Relaxed structures from a DFT study of these cases:
- interstitial H in Ni2Si (Pnma)
- off-center H on Si's site in Ni2Si (Pnma)
- off-center H on Ni's site in Ni2Si (Pnma)

They can include metastable forms and reference structures, such as a clean host or a free molecule. Learned potentials proposed many of the starting structures, and made any amorphous part.

A periodic cell (HNi127Si64), relaxed in r2SCAN:
192
Lattice="0 0 -14.0234 -9.8574 -7.398 -7.0117 -9.8574 7.398 7.0117" pbc="T T T"
Ni -10.701 -6.478 -17.95
Ni -9.015 -4.624 -17.11
Si -11.29 -4.625 -16.732
Si -6.358 -4.625 -16.724
Ni -12.535 -2.776 -16.09
Ni -7.601 -2.773 -16.083
Ni -10.069 -6.47 -15.471
Ni -15.005 -2.775 -15.469
Ni -10.067 -2.773 -15.472
Ni -5.137 -2.773 -15.465
Si -8.826 -4.623 -14.826
Si -13.757 -0.928 -14.832
Si -8.821 -0.928 -14.828
Si -3.891 -0.926 -14.823
Ni -11.481 -4.618 -14.448
Ni -6.554 -4.625 -14.441
Ni -16.42 -0.926 -14.443
Ni -11.481 -0.926 -14.447
Ni -6.549 -0.928 -14.439
Ni -1.607 -0.934 -14.438
Ni -13.165 -2.771 -13.606
Ni -8.236 -2.775 -13.602
Si -10.902 -6.463 -13.223
Si -15.83 -2.773 -13.218
Si -10.891 -2.772 -13.223
Si -5.963 -2.778 -13.216
Ni -9.652 -4.624 -12.577
Ni -14.58 -0.928 -12.58
Ni -9.648 -0.923 -12.577
Ni -4.717 -0.929 -12.574
Ni -12.118 -4.612 -11.97
Ni -7.184 -4.623 -11.958
Ni -17.039 -0.921 -11.958
Ni -12.113 -0.916 -11.968
Ni -7.18 -0.935 -11.955
Ni -2.252 -0.926 -11.964
Si -13.359 -2.766 -11.321
Si -8.435 -2.776 -11.318
Si -18.285 0.925 -11.323
Si -13.344 0.936 -11.323
Si -8.432 0.907 -11.319
Si -3.492 0.922 -11.316
Ni -10.734 -6.47 -10.93
Ni -15.633 -2.771 -10.929
Ni -10.708 -2.767 -10.936
Ni -5.759 -2.782 -10.932
Ni -15.621 0.926 -10.935
Ni -10.708 0.948 -10.936
Ni -5.763 0.917 -10.935
Ni -9.024 -4.625 -10.097
Ni -13.939 -0.912 -10.098
Ni -9.025 -0.929 -10.094
Ni -4.076 -0.929 -10.094
Ni -13.946 2.779 -10.105
Ni -8.987 2.752 -10.093
Ni -4.089 2.771 -10.1
Si -11.25 2.863 -9.789
Si -11.297 -4.616 -9.715
Si -6.357 -4.63 -9.711
Si -16.214 -0.923 -9.707
Si -11.3 -0.909 -9.721
Si -6.345 -0.934 -9.71
Si -1.432 -0.929 -9.707
Si -6.363 2.767 -9.712
Ni -12.535 -2.764 -9.072
Ni -7.6 -2.778 -9.075
Ni -17.461 0.925 -9.071
Ni -7.59 0.902 -9.064
Ni -2.67 0.922 -9.067
Ni -12.516 0.961 -9.077
Ni -12.546 4.615 -9.083
Ni -7.615 4.63 -9.074
Ni -10.1 4.626 -8.555
Ni -10.07 -6.475 -8.463
Ni -10.067 -2.773 -8.461
Ni -14.993 0.925 -8.451
Ni -10.057 0.916 -8.468
Ni -5.135 0.921 -8.452
Ni -15.001 -2.769 -8.444
Ni -5.129 -2.776 -8.441
Si -8.829 -4.627 -7.815
Si -13.746 -0.92 -7.817
Si -8.822 -0.926 -7.811
Si -3.877 -0.929 -7.807
Si -13.74 2.776 -7.817
Si -8.845 2.783 -7.817
Si -3.899 2.779 -7.817
Si -8.84 6.463 -7.818
Ni -11.452 2.784 -7.462
Ni -11.477 -4.621 -7.43
Ni -6.557 -4.625 -7.432
Ni -16.427 -0.926 -7.423
Ni -11.475 -0.922 -7.435
Ni -6.553 -0.928 -7.428
Ni -1.601 -0.934 -7.412
Ni -6.564 2.774 -7.431
Ni -13.161 -2.771 -6.592
Ni -8.239 -2.777 -6.593
Ni -18.106 0.921 -6.592
Ni -13.153 0.928 -6.598
Ni -8.239 0.929 -6.594
Ni -3.316 0.934 -6.596
Ni -13.153 4.622 -6.588
Ni -8.248 4.623 -6.596
Si -10.886 -6.474 -6.213
Si -15.847 -2.775 -6.203
Si -10.889 -2.772 -6.212
Si -5.968 -2.776 -6.204
Si -15.831 0.923 -6.207
Si -10.883 0.931 -6.222
Si -5.965 0.926 -6.209
Si -10.872 4.617 -6.224
Ni -9.648 -4.625 -5.565
Ni -14.583 -0.926 -5.574
Ni -9.648 -0.922 -5.567
Ni -4.724 -0.925 -5.572
Ni -14.575 2.77 -5.571
Ni -9.644 2.775 -5.564
Ni -4.725 2.783 -5.567
Ni -9.645 6.469 -5.566
Ni -12.113 -4.625 -4.953
Ni -7.182 -4.627 -4.95
Ni -12.113 -0.926 -4.957
Ni -2.265 -0.927 -4.953
Ni -12.108 2.772 -4.966
Ni -17.05 -0.928 -4.933
Ni -7.184 -0.922 -4.945
Ni -7.182 2.772 -4.947
Si -13.36 -2.777 -4.312
Si -8.426 -2.774 -4.308
Si -18.297 0.931 -4.31
Si -13.353 0.926 -4.314
Si -8.428 0.924 -4.308
Si -3.489 0.934 -4.309
Si -13.343 4.62 -4.304
Si -8.42 4.623 -4.303
Ni -15.636 -2.783 -3.925
Ni -10.7 -2.775 -3.928
Ni -5.775 -2.773 -3.923
Ni -15.626 0.922 -3.927
Ni -10.702 0.927 -3.931
Ni -5.761 0.926 -3.924
Ni -10.702 4.622 -3.931
Ni -13.937 -0.924 -3.094
Ni -9.019 -0.925 -3.086
Ni -4.069 -0.921 -3.093
Ni -13.94 2.772 -3.086
Ni -9.013 2.774 -3.084
Ni -4.088 2.783 -3.086
Ni -9.016 6.473 -3.089
Si -16.201 -0.929 -2.699
Si -11.292 -0.925 -2.709
Si -6.349 -0.922 -2.7
Si -1.497 -0.949 -2.704
Si -11.289 2.774 -2.706
Si -6.362 2.776 -2.699
Ni -17.467 0.909 -2.074
Ni -12.53 0.927 -2.061
Ni -7.601 0.922 -2.062
Ni -2.679 0.941 -2.046
Ni -12.528 4.619 -2.048
Ni -7.61 4.626 -2.042
Ni -10.072 4.619 -1.457
Ni -14.999 0.926 -1.444
Ni -10.065 0.918 -1.448
Ni -5.138 0.923 -1.442
Si -13.738 2.774 -0.799
Si -8.838 2.771 -0.793
Si -3.896 2.777 -0.799
Si -8.837 6.47 -0.806
Ni -11.463 2.767 -0.413
Ni -6.564 2.775 -0.418
Ni -18.098 0.921 0.412
Ni -13.168 0.918 0.414
Ni -8.233 0.917 0.418
Ni -3.305 0.922 0.424
Ni -13.128 4.622 0.441
Ni -8.282 4.623 0.449
Si -15.824 0.924 0.803
Si -10.892 0.924 0.806
Si -5.959 0.922 0.802
Si -10.863 4.601 0.839
Ni -14.574 2.773 1.438
Ni -4.722 2.781 1.44
Ni -9.65 2.777 1.476
Ni -9.67 6.472 1.463
Ni -7.179 2.739 2.054
Ni -12.101 2.805 2.062
Si -13.367 4.626 2.706
Si -8.406 4.585 2.736
H -10.018 5.701 2.874
Ni -9.066 6.463 3.916

A periodic cell (HNi127Si64), relaxed in r2SCAN:
192
Lattice="0 0 -14.0234 -9.8574 -7.398 -7.0117 -9.8574 7.398 7.0117" pbc="T T T"
Ni -10.702 -6.479 -17.95
Ni -9.019 -4.624 -17.109
Si -11.292 -4.625 -16.731
Si -6.346 -4.627 -16.724
Ni -12.536 -2.774 -16.086
Ni -7.597 -2.774 -16.086
Ni -10.068 -6.469 -15.468
Ni -15.008 -2.774 -15.466
Ni -10.066 -2.774 -15.471
Ni -5.119 -2.774 -15.472
Si -8.817 -4.621 -14.829
Si -13.757 -0.93 -14.829
Si -8.817 -0.927 -14.829
Si -3.881 -0.92 -14.828
Ni -1.592 -0.928 -14.467
Ni -11.482 -4.619 -14.448
Ni -6.544 -4.621 -14.443
Ni -16.423 -0.926 -14.446
Ni -11.482 -0.929 -14.448
Ni -6.544 -0.927 -14.443
Ni -13.162 -2.774 -13.603
Ni -8.228 -2.774 -13.605
Si -10.899 -6.468 -13.227
Si -15.84 -2.774 -13.217
Si -10.889 -2.774 -13.225
Si -5.952 -2.774 -13.222
Ni -9.645 -4.622 -12.584
Ni -14.583 -0.934 -12.581
Ni -9.645 -0.927 -12.584
Ni -4.713 -0.922 -12.582
Ni -12.116 -4.619 -11.966
Ni -7.176 -4.617 -11.963
Ni -17.042 -0.924 -11.961
Ni -12.116 -0.929 -11.966
Ni -7.176 -0.931 -11.963
Ni -2.248 -0.925 -11.976
Si -13.366 -2.774 -11.322
Si -8.426 -2.774 -11.323
Si -18.286 0.924 -11.318
Si -13.357 0.915 -11.325
Si -8.408 0.917 -11.32
Si -3.498 0.923 -11.32
Ni -10.692 -6.455 -10.951
Ni -10.692 0.906 -10.951
Ni -15.641 -2.774 -10.928
Ni -10.698 -2.774 -10.94
Ni -5.756 -2.774 -10.935
Ni -15.626 0.921 -10.936
Ni -5.776 0.93 -10.939
Ni -9.011 -4.62 -10.099
Ni -13.954 -0.929 -10.097
Ni -9.011 -0.928 -10.099
Ni -4.078 -0.926 -10.1
Ni -9.018 2.734 -10.089
Ni -13.923 2.769 -10.107
Ni -4.086 2.77 -10.099
Si -11.297 2.737 -9.767
Si -11.285 -4.617 -9.716
Si -6.346 -4.621 -9.713
Si -16.226 -0.926 -9.706
Si -11.285 -0.931 -9.716
Si -6.346 -0.928 -9.713
Si -1.43 -0.928 -9.708
Si -6.363 2.776 -9.716
Ni -12.538 -2.774 -9.074
Ni -7.596 -2.774 -9.073
Ni -17.462 0.929 -9.071
Ni -12.532 0.904 -9.065
Ni -7.59 0.906 -9.059
Ni -2.671 0.921 -9.07
Ni -12.522 4.624 -9.114
Ni -7.617 4.624 -9.113
Ni -10.067 4.624 -8.587
Ni -10.063 -6.452 -8.463
Ni -10.066 -2.774 -8.458
Ni -14.997 0.924 -8.452
Ni -10.063 0.903 -8.463
Ni -5.135 0.924 -8.456
Ni -15.009 -2.774 -8.438
Ni -5.125 -2.774 -8.445
Si -8.817 -4.619 -7.812
Si -13.757 -0.928 -7.811
Si -8.817 -0.93 -7.812
Si -3.874 -0.925 -7.812
Si -13.738 2.769 -7.816
Si -8.842 2.773 -7.82
Si -3.9 2.78 -7.817
Si -8.842 6.474 -7.82
Ni -11.45 2.777 -7.455
Ni -11.482 -4.618 -7.43
Ni -6.547 -4.621 -7.429
Ni -16.432 -0.925 -7.421
Ni -11.482 -0.931 -7.43
Ni -6.547 -0.927 -7.429
Ni -1.599 -0.937 -7.411
Ni -6.566 2.776 -7.434
Ni -13.166 -2.774 -6.587
Ni -8.235 -2.774 -6.589
Ni -18.096 0.926 -6.592
Ni -13.159 0.922 -6.591
Ni -8.239 0.926 -6.593
Ni -3.314 0.934 -6.597
Ni -13.147 4.624 -6.604
Ni -8.256 4.624 -6.614
Si -10.887 -6.474 -6.216
Si -15.858 -2.774 -6.195
Si -10.892 -2.774 -6.208
Si -5.965 -2.774 -6.204
Si -15.827 0.922 -6.206
Si -10.887 0.926 -6.216
Si -5.965 0.928 -6.211
Si -10.871 4.624 -6.227
Ni -9.648 -4.624 -5.567
Ni -14.588 -0.928 -5.568
Ni -9.648 -0.924 -5.567
Ni -4.72 -0.923 -5.575
Ni -14.57 2.772 -5.57
Ni -9.645 2.776 -5.567
Ni -4.726 2.784 -5.57
Ni -9.645 6.471 -5.567
Ni -12.115 -4.626 -4.953
Ni -12.115 -0.922 -4.953
Ni -12.105 2.775 -4.964
Ni -7.184 -4.629 -4.947
Ni -17.063 -0.958 -4.932
Ni -7.184 -0.92 -4.947
Ni -2.257 -0.926 -4.95
Ni -7.184 2.774 -4.949
Si -13.352 -2.774 -4.306
Si -8.425 -2.774 -4.306
Si -18.265 0.933 -4.308
Si -13.355 0.927 -4.309
Si -8.429 0.925 -4.307
Si -3.5 0.934 -4.313
Si -13.343 4.624 -4.314
Si -8.421 4.624 -4.31
Ni -15.609 -2.774 -3.924
Ni -10.701 -2.774 -3.927
Ni -5.786 -2.774 -3.92
Ni -15.633 0.92 -3.927
Ni -10.702 0.93 -3.927
Ni -5.769 0.928 -3.924
Ni -10.701 4.624 -3.93
Ni -13.944 -0.921 -3.087
Ni -9.019 -0.925 -3.086
Ni -4.065 -0.919 -3.096
Ni -13.935 2.776 -3.089
Ni -9.014 2.777 -3.084
Ni -4.097 2.778 -3.085
Ni -9.014 6.471 -3.084
Si -1.439 -0.887 -2.755
Si -16.22 -0.927 -2.705
Si -11.292 -0.924 -2.708
Si -6.346 -0.921 -2.7
Si -11.288 2.777 -2.696
Si -6.369 2.775 -2.694
Ni -12.528 0.929 -2.058
Ni -7.605 0.921 -2.06
Ni -2.675 0.945 -2.054
Ni -12.528 4.624 -2.054
Ni -17.447 0.943 -2.047
Ni -7.616 4.624 -2.038
Ni -14.992 0.926 -1.445
Ni -10.068 0.921 -1.445
Ni -5.139 0.925 -1.44
Ni -10.078 4.624 -1.442
Si -13.731 2.775 -0.8
Si -8.847 2.777 -0.789
Si -3.899 2.778 -0.799
Si -8.847 6.471 -0.789
Ni -11.456 2.787 -0.399
Ni -6.574 2.775 -0.409
Ni -18.097 0.923 0.419
Ni -13.171 0.916 0.415
Ni -8.239 0.923 0.42
Ni -3.302 0.927 0.421
Ni -13.128 4.624 0.432
Ni -8.284 4.624 0.455
Si -15.822 0.921 0.8
Si -10.899 0.92 0.797
Si -5.97 0.928 0.805
Si -10.874 4.624 0.914
Ni -14.577 2.773 1.437
Ni -4.73 2.778 1.444
Ni -9.665 2.772 1.48
Ni -9.665 6.475 1.48
Ni -12.115 2.775 2.062
Ni -7.206 2.807 2.08
Si -13.396 4.624 2.681
Si -8.61 4.624 2.733
Ni -9.018 6.513 3.934
H -11.127 4.624 4.159
